Relaxed structures from a DFT study of interstitial N at the Σ5 (310)[001] symmetric tilt grain boundary in CsCl-type NiAl

They can include metastable forms and reference structures, such as a clean host or a free molecule. Learned potentials proposed many of the starting structures, and made any amorphous part.

A slab (Al84NNi84), relaxed in r2SCAN with the first 24 atoms held:
169
Lattice="8.5913 0 0 0 9.056 0 0 0 38.56" pbc="T T F"
Al 1.433 8.987 15.665
Al 4.297 8.987 15.665
Al 7.16 8.987 15.665
Al 1.433 2.622 16.239
Al 4.297 2.622 16.239
Al 7.16 2.622 16.239
Ni 0.001 7.125 16.329
Ni 2.865 7.125 16.329
Ni 5.728 7.125 16.329
Ni 0.001 0.925 17.533
Ni 2.865 0.925 17.533
Ni 5.728 0.925 17.533
Al 1.433 5.325 17.505
Al 4.297 5.325 17.505
Al 7.16 5.325 17.505
Ni 0.001 7.131 18.692
Ni 2.865 7.131 18.692
Ni 5.728 7.131 18.692
Al 1.433 2.632 18.786
Al 4.297 2.632 18.786
Al 7.16 2.632 18.786
Al 1.433 8.985 19.389
Al 4.297 8.985 19.389
Al 7.16 8.985 19.389
Al 1.434 8.825 6.5
Al 4.298 8.825 6.5
Al 7.162 8.825 6.5
Ni 0.001 4.574 6.643
Ni 2.865 4.574 6.643
Ni 5.729 4.574 6.643
Al 1.434 2.725 7.249
Al 4.298 2.725 7.248
Al 7.161 2.725 7.248
Ni 0.002 7.136 7.399
Ni 2.866 7.136 7.399
Ni 5.73 7.135 7.399
Ni 0.002 0.877 8.125
Ni 2.866 0.877 8.125
Ni 5.73 0.877 8.125
Al 1.434 5.374 8.339
Al 4.298 5.374 8.339
Al 7.161 5.374 8.339
Ni 0.002 3.506 9.209
Ni 2.866 3.506 9.209
Ni 5.73 3.506 9.209
Al 1.434 8.079 9.167
Al 4.298 8.079 9.167
Al 7.162 8.079 9.167
Al 1.434 1.692 10.019
Al 4.298 1.692 10.019
Al 7.162 1.692 10.019
Ni 0.002 6.283 10.15
Ni 2.865 6.283 10.15
Ni 5.729 6.283 10.15
Al 1.434 4.436 10.986
Al 4.298 4.436 10.986
Al 7.161 4.436 10.986
Ni 0.002 8.957 10.995
Ni 2.866 8.957 10.995
Ni 5.729 8.957 10.995
Ni 0.002 2.598 11.845
Ni 2.866 2.598 11.845
Ni 5.73 2.599 11.844
Al 1.434 7.179 11.937
Al 4.297 7.179 11.937
Al 7.161 7.179 11.937
Al 1.433 0.805 12.777
Al 4.297 0.804 12.777
Al 7.161 0.804 12.777
Ni 0.002 5.354 12.795
Ni 2.865 5.354 12.795
Ni 5.729 5.354 12.795
Al 1.434 3.539 13.664
Al 4.298 3.539 13.664
Al 7.161 3.539 13.664
Ni 0.002 8.096 13.778
Ni 2.866 8.096 13.778
Ni 5.729 8.095 13.777
Ni 0.001 1.692 14.533
Ni 2.865 1.692 14.533
Ni 5.729 1.692 14.532
Al 1.433 6.258 14.605
Al 4.297 6.258 14.604
Al 7.161 6.258 14.605
Ni 0.001 4.486 15.504
Ni 2.865 4.486 15.504
Ni 5.729 4.486 15.505
Ni 0.001 4.507 19.497
Ni 2.866 4.507 19.497
Ni 5.729 4.508 19.499
Al 1.433 6.27 20.427
Al 4.297 6.27 20.428
Al 7.161 6.27 20.427
Ni 0 1.699 20.486
Ni 2.866 1.7 20.487
Ni 5.729 1.698 20.485
Al 1.434 3.563 21.342
Al 4.298 3.563 21.343
Al 7.16 3.563 21.343
Ni 0 8.089 21.281
Ni 2.867 8.09 21.281
Ni 5.729 8.088 21.279
Al 1.433 0.814 22.247
Ni 0.002 5.365 22.232
Ni 2.866 5.365 22.232
Ni 5.73 5.367 22.233
Al 4.301 0.815 22.251
Al 7.157 0.815 22.251
Ni 0.002 2.643 23.141
Ni 2.867 2.643 23.141
Ni 5.73 2.649 23.145
Al 1.434 7.173 23.129
Al 4.299 7.173 23.133
Al 7.161 7.173 23.133
Al 1.435 4.459 24.05
Ni 0.001 8.971 24.041
Ni 2.869 8.971 24.041
Al 4.295 4.462 24.052
Al 7.166 4.462 24.052
Ni 5.731 8.973 24.061
Al 1.435 1.741 24.935
Al 4.3 1.747 24.939
Al 7.162 1.747 24.939
Ni 0.01 6.262 24.967
Ni 2.86 6.262 24.967
Ni 5.731 6.262 24.964
Ni 0.013 3.548 25.86
Ni 2.857 3.549 25.86
Ni 5.731 3.566 25.857
Al 1.436 8.075 25.851
Al 4.295 8.067 25.86
Al 7.167 8.067 25.86
Ni 5.731 0.849 26.728
Ni 0.009 0.858 26.724
Ni 2.862 0.858 26.724
Al 1.436 5.342 26.808
Al 4.28 5.354 26.794
Al 7.183 5.354 26.794
Al 1.436 2.657 27.693
Al 4.295 2.673 27.657
Al 7.168 2.674 27.657
Ni 5.732 7.139 27.668
Ni 0.03 7.161 27.675
Ni 2.843 7.161 27.675
Al 1.436 9.028 28.52
Al 4.29 8.981 28.509
Al 7.173 8.981 28.509
Ni 5.731 4.5 28.622
Ni 0.03 4.453 28.718
Ni 2.843 4.453 28.718
Ni 5.732 1.702 29.362
Ni 2.906 1.739 29.454
Ni 8.558 1.739 29.454
Al 1.437 6.282 29.597
Al 4.274 6.296 29.554
Al 7.19 6.296 29.555
Ni 0.043 8.149 30.239
Ni 2.83 8.149 30.239
Ni 5.732 8.08 30.192
Al 4.371 3.547 30.376
Al 7.093 3.548 30.376
Al 1.437 3.467 30.494
Al 4.36 0.614 31.279
Al 7.104 0.613 31.279
Al 1.437 0.775 31.305
Ni 5.733 2.433 31.977
Ni 3.218 2.46 32.033
Ni 8.247 2.461 32.033
N 1.437 2.523 32.228

A slab (Al84NNi84, net moment 1.6 μB), relaxed in r2SCAN with the first 24 atoms held:
169
Lattice="8.5913 0 0 0 9.056 0 0 0 38.56" pbc="T T F"
Al 1.433 8.987 15.665
Al 4.297 8.987 15.665
Al 7.16 8.987 15.665
Al 1.433 2.622 16.239
Al 4.297 2.622 16.239
Al 7.16 2.622 16.239
Ni 0.001 7.125 16.329
Ni 2.865 7.125 16.329
Ni 5.728 7.125 16.329
Ni 0.001 0.925 17.533
Ni 2.865 0.925 17.533
Ni 5.728 0.925 17.533
Al 1.433 5.325 17.505
Al 4.297 5.325 17.505
Al 7.16 5.325 17.505
Ni 0.001 7.131 18.692
Ni 2.865 7.131 18.692
Ni 5.728 7.131 18.692
Al 1.433 2.632 18.786
Al 4.297 2.632 18.786
Al 7.16 2.632 18.786
Al 1.433 8.985 19.389
Al 4.297 8.985 19.389
Al 7.16 8.985 19.389
N 0.003 1.294 6.376
Al 1.351 8.94 6.538
Al 4.3 8.884 6.503
Al 7.245 8.939 6.538
Ni 2.8 4.504 6.625
Ni 5.795 4.505 6.626
Ni 0.002 4.601 6.673
Al 1.359 2.619 7.157
Al 7.237 2.619 7.157
Al 4.298 2.699 7.213
Ni 2.84 7.196 7.356
Ni 5.756 7.195 7.357
Ni 0.003 7.156 7.458
Ni 2.89 0.882 8.161
Ni 5.708 0.883 8.162
Al 4.298 5.403 8.248
Al 1.456 5.387 8.328
Al 7.14 5.388 8.328
Ni 0.001 0.81 8.421
Ni 0.002 3.508 9.148
Ni 2.874 3.505 9.152
Ni 5.722 3.505 9.151
Al 1.47 8.067 9.19
Al 4.298 8.076 9.158
Al 7.127 8.066 9.19
Al 4.298 1.71 10.036
Al 1.467 1.73 10.062
Al 7.129 1.731 10.063
Ni 0.003 6.268 10.125
Ni 2.889 6.276 10.13
Ni 5.706 6.276 10.13
Ni 0.003 8.986 10.94
Al 1.441 4.438 10.963
Al 4.298 4.431 10.956
Al 7.155 4.438 10.963
Ni 2.891 8.962 11.014
Ni 5.704 8.961 11.014
Ni 0.002 2.631 11.857
Ni 2.873 2.616 11.856
Ni 5.723 2.616 11.857
Al 1.432 7.185 11.923
Al 4.297 7.172 11.938
Al 7.163 7.185 11.922
Al 1.426 0.809 12.772
Al 4.297 0.814 12.795
Al 7.169 0.809 12.771
Ni 0.001 5.356 12.772
Ni 2.864 5.351 12.785
Ni 5.73 5.35 12.784
Al 1.433 3.548 13.667
Al 4.297 3.548 13.67
Al 7.162 3.548 13.667
Ni 0.002 8.099 13.773
Ni 2.862 8.097 13.773
Ni 5.733 8.097 13.773
Ni 0.001 1.693 14.541
Ni 2.858 1.695 14.537
Ni 5.736 1.695 14.537
Al 1.431 6.26 14.596
Al 4.297 6.259 14.599
Al 7.162 6.261 14.595
Ni 0 4.489 15.51
Ni 2.864 4.491 15.509
Ni 5.731 4.49 15.509
Ni 0.001 4.506 19.498
Ni 2.866 4.506 19.5
Ni 5.729 4.506 19.5
Al 1.433 6.271 20.427
Al 4.297 6.27 20.427
Al 7.161 6.271 20.427
Ni 0.001 1.699 20.488
Ni 2.865 1.699 20.488
Ni 5.728 1.699 20.488
Al 1.433 3.563 21.345
Al 4.297 3.563 21.346
Al 7.161 3.563 21.346
Ni 0.002 8.091 21.276
Ni 2.865 8.091 21.275
Ni 5.729 8.091 21.275
Ni 0.002 5.372 22.235
Ni 2.866 5.371 22.235
Ni 5.73 5.371 22.235
Al 1.434 0.814 22.254
Al 4.297 0.814 22.255
Al 7.161 0.814 22.254
Ni 2.866 2.644 23.149
Ni 5.73 2.644 23.149
Al 1.434 7.18 23.131
Al 4.298 7.181 23.13
Al 7.162 7.18 23.131
Ni 0.003 2.645 23.151
Al 1.434 4.463 24.048
Al 4.298 4.463 24.049
Al 7.162 4.463 24.048
Ni 0.003 8.975 24.059
Ni 2.866 8.975 24.059
Ni 5.73 8.975 24.059
Al 1.435 1.743 24.945
Al 4.299 1.743 24.945
Al 7.162 1.743 24.945
Ni 0.003 6.265 24.962
Ni 2.867 6.265 24.961
Ni 5.73 6.265 24.961
Ni 0.003 3.556 25.85
Ni 2.867 3.556 25.851
Ni 5.731 3.556 25.851
Al 1.435 8.072 25.861
Al 4.299 8.072 25.861
Al 7.163 8.072 25.861
Ni 0.003 0.859 26.745
Ni 2.867 0.859 26.746
Ni 5.731 0.859 26.746
Al 1.435 5.347 26.796
Al 4.299 5.347 26.795
Al 7.163 5.347 26.796
Al 1.436 2.677 27.666
Al 4.3 2.677 27.666
Al 7.163 2.677 27.666
Ni 0.004 7.143 27.66
Ni 2.868 7.143 27.66
Ni 5.731 7.143 27.66
Al 1.436 8.982 28.519
Al 4.3 8.982 28.519
Al 7.163 8.982 28.519
Ni 0.004 4.466 28.675
Ni 2.868 4.466 28.675
Ni 5.731 4.466 28.675
Ni 0.004 1.723 29.398
Ni 2.867 1.724 29.398
Ni 5.731 1.724 29.398
Al 1.436 6.288 29.569
Al 4.3 6.288 29.568
Al 7.163 6.288 29.569
Ni 0.004 8.128 30.229
Ni 2.867 8.128 30.229
Ni 5.731 8.128 30.229
Al 1.436 3.506 30.441
Al 4.3 3.506 30.441
Al 7.163 3.506 30.441
Al 1.436 0.706 31.291
Al 4.3 0.706 31.291
Al 7.164 0.706 31.291
Ni 0.004 2.457 32.028
Ni 2.868 2.456 32.028
Ni 5.732 2.456 32.028

A slab (Al84NNi84, net moment 1.6 μB), relaxed in r2SCAN with the first 24 atoms held:
169
Lattice="8.5913 0 0 0 9.056 0 0 0 38.56" pbc="T T F"
Al 1.433 8.987 15.665
Al 4.297 8.987 15.665
Al 7.16 8.987 15.665
Al 1.433 2.622 16.239
Al 4.297 2.622 16.239
Al 7.16 2.622 16.239
Ni 0.001 7.125 16.329
Ni 2.865 7.125 16.329
Ni 5.728 7.125 16.329
Ni 0.001 0.925 17.533
Ni 2.865 0.925 17.533
Ni 5.728 0.925 17.533
Al 1.433 5.325 17.505
Al 4.297 5.325 17.505
Al 7.16 5.325 17.505
Ni 0.001 7.131 18.692
Ni 2.865 7.131 18.692
Ni 5.728 7.131 18.692
Al 1.433 2.632 18.786
Al 4.297 2.632 18.786
Al 7.16 2.632 18.786
Al 1.433 8.985 19.389
Al 4.297 8.985 19.389
Al 7.16 8.985 19.389
N 0.002 8.749 6.151
Al 1.746 8.833 6.388
Al 6.85 8.834 6.388
Al 4.298 8.784 6.459
Ni 0.002 4.53 6.636
Ni 2.884 4.583 6.65
Ni 5.71 4.583 6.65
Al 1.465 2.742 7.286
Al 4.298 2.731 7.254
Al 7.13 2.743 7.286
Ni 0.002 7.211 7.414
Ni 2.924 7.093 7.457
Ni 5.673 7.093 7.456
Ni 0.002 0.82 7.977
Ni 2.909 0.89 8.14
Ni 5.687 0.891 8.141
Al 1.418 5.385 8.322
Al 7.177 5.385 8.322
Al 4.298 5.331 8.382
Ni 0.002 3.504 9.199
Ni 2.857 3.51 9.24
Ni 5.739 3.51 9.239
Al 1.466 8.088 9.156
Al 4.298 8.085 9.197
Al 7.13 8.088 9.156
Al 1.415 1.68 9.988
Al 4.298 1.704 10.044
Al 7.181 1.68 9.988
Ni 0.001 6.322 10.112
Ni 2.863 6.274 10.162
Ni 5.731 6.274 10.163
Al 1.421 4.445 10.982
Al 4.297 4.431 11.01
Al 7.174 4.444 10.982
Ni 0.003 8.953 10.968
Ni 2.86 8.966 11.003
Ni 5.734 8.966 11.002
Ni 0.002 2.595 11.834
Ni 2.845 2.598 11.846
Ni 5.75 2.599 11.846
Al 1.431 7.183 11.936
Al 4.297 7.183 11.939
Al 7.164 7.184 11.936
Al 1.423 0.803 12.774
Al 4.297 0.812 12.781
Al 7.171 0.803 12.773
Ni 0.002 5.364 12.787
Ni 2.86 5.356 12.796
Ni 5.734 5.356 12.796
Al 1.427 3.542 13.663
Al 4.297 3.538 13.662
Al 7.168 3.542 13.663
Ni 0.002 8.092 13.784
Ni 2.864 8.1 13.775
Ni 5.731 8.1 13.775
Ni 0.001 1.69 14.536
Ni 2.86 1.696 14.529
Ni 5.734 1.696 14.529
Al 1.432 6.258 14.605
Al 4.297 6.259 14.604
Al 7.162 6.258 14.605
Ni 0.001 4.486 15.516
Ni 2.864 4.486 15.502
Ni 5.73 4.486 15.501
Ni 0.002 4.506 19.499
Ni 2.866 4.507 19.499
Ni 5.729 4.507 19.499
Al 1.433 6.271 20.427
Al 4.297 6.271 20.428
Al 7.161 6.271 20.427
Ni 0.001 1.701 20.489
Ni 2.865 1.699 20.487
Ni 5.728 1.699 20.488
Al 1.434 3.564 21.346
Al 4.297 3.564 21.346
Al 7.161 3.564 21.346
Ni 0.002 8.091 21.275
Ni 2.865 8.091 21.274
Ni 5.729 8.091 21.275
Ni 0.002 5.372 22.235
Ni 2.866 5.372 22.235
Ni 5.73 5.372 22.235
Al 1.434 0.815 22.254
Al 4.297 0.814 22.255
Al 7.161 0.815 22.254
Ni 0.002 2.645 23.149
Ni 2.866 2.645 23.149
Ni 5.73 2.645 23.149
Al 1.434 7.181 23.131
Al 4.298 7.181 23.131
Al 7.162 7.181 23.131
Al 1.435 4.464 24.048
Al 4.298 4.464 24.049
Al 7.162 4.464 24.048
Ni 0.003 8.976 24.058
Ni 2.866 8.976 24.06
Ni 5.73 8.976 24.06
Al 1.435 1.744 24.945
Al 4.298 1.744 24.945
Al 7.162 1.744 24.945
Ni 0.003 6.266 24.961
Ni 2.866 6.266 24.962
Ni 5.73 6.266 24.962
Ni 0.003 3.557 25.85
Ni 2.867 3.557 25.851
Ni 5.731 3.557 25.851
Al 1.435 8.073 25.861
Al 4.299 8.073 25.861
Al 7.163 8.073 25.861
Ni 0.003 0.86 26.746
Ni 2.867 0.86 26.746
Ni 5.731 0.861 26.746
Al 1.435 5.349 26.796
Al 4.299 5.349 26.796
Al 7.163 5.349 26.796
Al 1.435 2.679 27.666
Al 4.299 2.678 27.666
Al 7.163 2.679 27.666
Ni 0.004 7.144 27.661
Ni 2.867 7.144 27.661
Ni 5.731 7.144 27.661
Al 1.436 8.984 28.52
Al 4.299 8.984 28.52
Al 7.163 8.984 28.52
Ni 0.004 4.468 28.676
Ni 2.868 4.468 28.675
Ni 5.731 4.468 28.675
Ni 0.004 1.725 29.398
Ni 2.867 1.725 29.398
Ni 5.731 1.726 29.398
Al 1.436 6.29 29.569
Al 4.299 6.29 29.569
Al 7.163 6.29 29.569
Ni 0.004 8.13 30.229
Ni 2.867 8.13 30.229
Ni 5.731 8.13 30.229
Al 1.436 3.508 30.442
Al 4.299 3.508 30.442
Al 7.163 3.508 30.442
Al 1.436 0.708 31.291
Al 4.3 0.708 31.291
Al 7.163 0.708 31.291
Ni 0.004 2.459 32.029
Ni 2.868 2.459 32.029
Ni 5.731 2.459 32.029

A slab (Al84NNi84, net moment 1.6 μB), relaxed in r2SCAN with the first 24 atoms held:
169
Lattice="8.5913 0 0 0 9.056 0 0 0 38.56" pbc="T T F"
Al 1.433 8.987 15.665
Al 4.297 8.987 15.665
Al 7.16 8.987 15.665
Al 1.433 2.622 16.239
Al 4.297 2.622 16.239
Al 7.16 2.622 16.239
Ni 0.001 7.125 16.329
Ni 2.865 7.125 16.329
Ni 5.728 7.125 16.329
Ni 0.001 0.925 17.533
Ni 2.865 0.925 17.533
Ni 5.728 0.925 17.533
Al 1.433 5.325 17.505
Al 4.297 5.325 17.505
Al 7.16 5.325 17.505
Ni 0.001 7.131 18.692
Ni 2.865 7.131 18.692
Ni 5.728 7.131 18.692
Al 1.433 2.632 18.786
Al 4.297 2.632 18.786
Al 7.16 2.632 18.786
Al 1.433 8.985 19.389
Al 4.297 8.985 19.389
Al 7.16 8.985 19.389
N 1.435 4.338 6.296
Al 1.435 8.801 6.519
Al 4.315 8.859 6.499
Al 7.147 8.858 6.499
Ni 3.196 4.524 6.566
Ni 8.266 4.523 6.568
Ni 5.731 4.519 6.667
Al 4.372 2.648 7.298
Al 7.088 2.648 7.299
Al 1.435 2.684 7.254
Ni 2.933 7.17 7.431
Ni 5.73 7.187 7.434
Ni 8.529 7.17 7.433
Ni 0.006 0.909 8.118
Ni 2.864 0.908 8.117
Al 1.435 5.357 8.115
Ni 5.73 0.836 8.214
Al 4.344 5.404 8.365
Al 7.117 5.404 8.365
Ni 2.874 3.536 9.156
Ni 8.587 3.536 9.155
Al 1.435 8.074 9.15
Al 4.293 8.086 9.201
Al 7.167 8.086 9.201
Ni 5.73 3.498 9.253
Al 1.435 1.719 10.018
Al 4.282 1.703 10.048
Al 7.179 1.703 10.048
Ni 0.034 6.255 10.103
Ni 2.835 6.255 10.103
Ni 5.73 6.285 10.188
Al 1.435 4.422 10.947
Al 4.287 4.434 10.991
Al 7.173 4.434 10.991
Ni 0.024 8.963 10.995
Ni 2.845 8.962 10.995
Ni 5.73 8.958 11.013
Ni 0.015 2.603 11.866
Ni 2.854 2.603 11.866
Ni 5.73 2.6 11.861
Al 1.434 7.171 11.925
Al 4.277 7.176 11.931
Al 7.183 7.176 11.931
Al 1.434 0.803 12.789
Al 4.29 0.804 12.783
Al 7.169 0.804 12.782
Ni 0.013 5.344 12.783
Ni 2.854 5.344 12.783
Ni 5.73 5.359 12.792
Al 1.434 3.539 13.67
Al 4.298 3.543 13.668
Al 7.161 3.543 13.668
Ni 0.005 8.092 13.778
Ni 2.863 8.092 13.778
Ni 5.73 8.093 13.765
Ni 0 1.692 14.545
Ni 2.866 1.692 14.545
Ni 5.729 1.694 14.53
Al 1.433 6.256 14.602
Al 4.295 6.258 14.6
Al 7.163 6.258 14.6
Ni 0.001 4.486 15.507
Ni 2.865 4.486 15.507
Ni 5.729 4.491 15.507
Ni 0.001 4.506 19.498
Ni 2.865 4.506 19.498
Ni 5.729 4.507 19.5
Al 1.433 6.27 20.427
Al 4.297 6.27 20.428
Al 7.161 6.27 20.427
Ni 0.001 1.7 20.489
Ni 2.865 1.7 20.489
Ni 5.729 1.7 20.489
Al 1.433 3.563 21.346
Al 4.297 3.563 21.346
Al 7.161 3.563 21.346
Ni 0.002 8.091 21.274
Ni 2.865 8.091 21.275
Ni 5.729 8.091 21.275
Ni 0.002 5.371 22.235
Ni 2.865 5.371 22.235
Ni 5.73 5.371 22.235
Al 1.433 0.814 22.254
Al 4.297 0.814 22.254
Al 7.161 0.814 22.254
Ni 0.002 2.645 23.15
Ni 2.866 2.644 23.15
Ni 5.73 2.644 23.148
Al 1.434 7.18 23.13
Al 4.298 7.18 23.13
Al 7.162 7.18 23.13
Al 1.434 4.463 24.048
Al 4.298 4.463 24.048
Al 7.162 4.463 24.048
Ni 0.003 8.975 24.059
Ni 2.866 8.975 24.059
Ni 5.73 8.974 24.059
Al 1.435 1.742 24.945
Al 4.299 1.742 24.945
Al 7.162 1.742 24.945
Ni 0.003 6.265 24.962
Ni 2.866 6.265 24.961
Ni 5.73 6.265 24.961
Ni 5.731 3.556 25.85
Ni 0.003 3.556 25.85
Ni 2.867 3.556 25.85
Al 1.435 8.072 25.861
Al 4.299 8.072 25.861
Al 7.163 8.072 25.861
Ni 0.003 0.859 26.746
Ni 2.867 0.859 26.746
Ni 5.731 0.859 26.746
Al 1.435 5.347 26.796
Al 4.299 5.347 26.796
Al 7.163 5.347 26.796
Al 1.436 2.677 27.666
Al 4.3 2.677 27.666
Al 7.163 2.677 27.666
Ni 0.004 7.143 27.661
Ni 2.868 7.143 27.661
Ni 5.731 7.143 27.661
Al 1.436 8.982 28.519
Al 4.299 8.982 28.52
Al 7.163 8.982 28.52
Ni 0.004 4.466 28.676
Ni 2.868 4.466 28.676
Ni 5.731 4.467 28.676
Ni 0.004 1.724 29.398
Ni 2.867 1.724 29.398
Ni 5.731 1.724 29.398
Al 1.436 6.288 29.569
Al 4.299 6.288 29.569
Al 7.163 6.288 29.569
Ni 0.004 8.128 30.229
Ni 2.867 8.128 30.229
Ni 5.731 8.128 30.229
Al 1.436 3.506 30.442
Al 4.299 3.506 30.442
Al 7.163 3.506 30.442
Al 1.436 0.706 31.291
Al 4.3 0.706 31.291
Al 7.164 0.706 31.291
Ni 0.004 2.457 32.028
Ni 2.868 2.457 32.028
Ni 5.731 2.457 32.028
